Relaxed crystal structures

Ta5H4S2 (I4/mmm), relaxed in r2SCAN:
{"group": "I4/mmm", "cell": {"a": 3.282, "c": 23.853}, "sites": [["Ta", "2a", 0, 0, 0], ["Ta", "4e", 0, 0, 0.4103], ["Ta", "4e", 0, 0, 0.1663], ["S", "4e", 0, 0, 0.2952], ["H", "8g", 0, 0.5, 0.0442]]}

Hf5H4S2 (I4/mmm), relaxed in r2SCAN:
{"group": "I4/mmm", "cell": {"a": 3.428, "c": 25}, "sites": [["Hf", "2a", 0, 0, 0], ["Hf", "4e", 0, 0, 0.4078], ["Hf", "4e", 0, 0, 0.1715], ["S", "4e", 0, 0, 0.2947], ["H", "8g", 0, 0.5, 0.044]]}

Hf5Bi2H4 (I4/mmm), relaxed in r2SCAN:
{"group": "I4/mmm", "cell": {"a": 3.275, "c": 35.476}, "sites": [["Hf", "2a", 0, 0, 0], ["Hf", "4e", 0, 0, 0.4303], ["Hf", "4e", 0, 0, 0.1281], ["Bi", "4e", 0, 0, 0.3065], ["H", "8g", 0, 0.5, 0.0329]]}

Hf5Pb2H4 (I4/mmm), relaxed in r2SCAN:
{"group": "I4/mmm", "cell": {"a": 3.268, "c": 34.087}, "sites": [["Hf", "2a", 0, 0, 0], ["Hf", "4e", 0, 0, 0.4267], ["Hf", "4e", 0, 0, 0.133], ["Pb", "4e", 0, 0, 0.297], ["H", "8g", 0, 0.5, 0.0344]]}

Hf5In2H4 (I4/mmm), relaxed in r2SCAN:
{"group": "I4/mmm", "cell": {"a": 3.192, "c": 32.773}, "sites": [["Hf", "2a", 0, 0, 0], ["Hf", "4e", 0, 0, 0.4207], ["Hf", "4e", 0, 0, 0.1437], ["In", "4e", 0, 0, 0.2867], ["H", "8g", 0, 0.5, 0.0378]]}

Zr5H4S2 (I4/mmm), relaxed in r2SCAN:
{"group": "I4/mmm", "cell": {"a": 3.537, "c": 24.426}, "sites": [["Zr", "2a", 0, 0, 0], ["Zr", "4e", 0, 0, 0.4082], ["Zr", "4e", 0, 0, 0.1748], ["S", "4e", 0, 0, 0.2956], ["H", "8g", 0, 0.5, 0.0451]]}

Nb5H4S2 (I4/mmm), relaxed in PBEsol:
{"group": "I4/mmm", "cell": {"a": 3.294, "c": 23.228}, "sites": [["Nb", "2a", 0, 0, 0], ["Nb", "4e", 0, 0, 0.4085], ["Nb", "4e", 0, 0, 0.1707], ["S", "4e", 0, 0, 0.2931], ["H", "8g", 0, 0.5, 0.0458]]}

Ti5H4S2 (I4/mmm), relaxed in PBEsol:
{"group": "I4/mmm", "cell": {"a": 3.227, "c": 22.834}, "sites": [["Ti", "2a", 0, 0, 0], ["Ti", "4e", 0, 0, 0.4111], ["Ti", "4e", 0, 0, 0.1659], ["S", "4e", 0, 0, 0.2995], ["H", "8g", 0, 0.5, 0.0447]]}

Sc2Zr3H4S2 (I4/mmm), relaxed in r2SCAN:
{"group": "I4/mmm", "cell": {"a": 3.654, "c": 22.932}, "sites": [["Zr", "2a", 0, 0, 0], ["Zr", "4e", 0, 0, 0.4152], ["Sc", "4e", 0, 0, 0.1954], ["S", "4e", 0, 0, 0.3049], ["H", "8g", 0, 0.5, 0.0462]]}

Na2CaRu4P4 (I4/mmm), relaxed in r2SCAN:
{"group": "I4/mmm", "cell": {"a": 4.04, "c": 22.999}, "sites": [["Ca", "2a", 0, 0, 0], ["P", "4e", 0, 0, 0.4396], ["P", "4e", 0, 0, 0.16], ["Na", "4e", 0, 0, 0.2906], ["Ru", "8g", 0, 0.5, 0.1086]]}

Na2YRu4P4 (I4/mmm), relaxed in r2SCAN:
{"group": "I4/mmm", "cell": {"a": 4.041, "c": 22.672}, "sites": [["Y", "2a", 0, 0, 0], ["P", "4e", 0, 0, 0.444], ["P", "4e", 0, 0, 0.1587], ["Na", "4e", 0, 0, 0.2918], ["Ru", "8g", 0, 0.5, 0.1047]]}

Na2CaOs4P4 (I4/mmm), relaxed in r2SCAN:
{"group": "I4/mmm", "cell": {"a": 4.067, "c": 23.012}, "sites": [["Ca", "2a", 0, 0, 0], ["P", "4e", 0, 0, 0.4403], ["P", "4e", 0, 0, 0.16], ["Na", "4e", 0, 0, 0.2904], ["Os", "8g", 0, 0.5, 0.1078]]}

Na2ThOs4Si2P2 (I4/mmm), relaxed in r2SCAN:
{"group": "I4/mmm", "cell": {"a": 4.177, "c": 22.382}, "sites": [["Th", "2a", 0, 0, 0], ["Si", "4e", 0, 0, 0.4424], ["P", "4e", 0, 0, 0.1577], ["Na", "4e", 0, 0, 0.2896], ["Os", "8g", 0, 0.5, 0.1091]]}

K2ThOs4Si2P2 (I4/mmm), relaxed in r2SCAN:
{"group": "I4/mmm", "cell": {"a": 4.191, "c": 24.592}, "sites": [["Th", "2a", 0, 0, 0], ["Si", "4e", 0, 0, 0.4474], ["P", "4e", 0, 0, 0.1432], ["K", "4e", 0, 0, 0.2938], ["Os", "8g", 0, 0.5, 0.0989]]}

Na2ThIr4Si4 (I4/mmm), relaxed in r2SCAN:
{"group": "I4/mmm", "cell": {"a": 4.106, "c": 23.729}, "sites": [["Th", "2a", 0, 0, 0], ["Si", "4e", 0, 0, 0.4462], ["Si", "4e", 0, 0, 0.1596], ["Na", "4e", 0, 0, 0.2935], ["Ir", "8g", 0, 0.5, 0.1055]]}

Na2YIr4Si4 (I4/mmm), relaxed in r2SCAN:
{"group": "I4/mmm", "cell": {"a": 4.085, "c": 23.42}, "sites": [["Y", "2a", 0, 0, 0], ["Si", "4e", 0, 0, 0.4478], ["Si", "4e", 0, 0, 0.158], ["Na", "4e", 0, 0, 0.2938], ["Ir", "8g", 0, 0.5, 0.1038]]}

Na2ThOs4Si2P2 (P4/nmm), relaxed in r2SCAN:
{"group": "P4/nmm", "origin": 2, "cell": {"a": 4.153, "c": 22.655}, "sites": [["Os", "2a", 0.75, 0.25, 0], ["Os", "2b", 0.75, 0.25, 0.5], ["Os", "4f", 0.75, 0.25, 0.2192], ["Si", "2c", 0.25, 0.25, 0.0526], ["Th", "2c", 0.25, 0.25, 0.8934], ["Si", "2c", 0.25, 0.25, 0.1672], ["P", "2c", 0.25, 0.25, 0.7331], ["Na", "2c", 0.25, 0.25, 0.3195], ["Na", "2c", 0.25, 0.25, 0.6005], ["P", "2c", 0.25, 0.25, 0.4496]]}

Na2ThOs4Si2P2 (Immm), relaxed in r2SCAN:
{"group": "Immm", "cell": {"a": 12.454, "b": 7.037, "c": 4.088}, "sites": [["Th", "2d", 0.5, 0, 0.5], ["Na", "4e", 0.1148, 0, 0], ["Os", "8n", 0.3196, 0.1983, 0], ["P", "4f", 0.2344, 0.5, 0], ["Si", "4h", 0, 0.1833, 0.5]]}
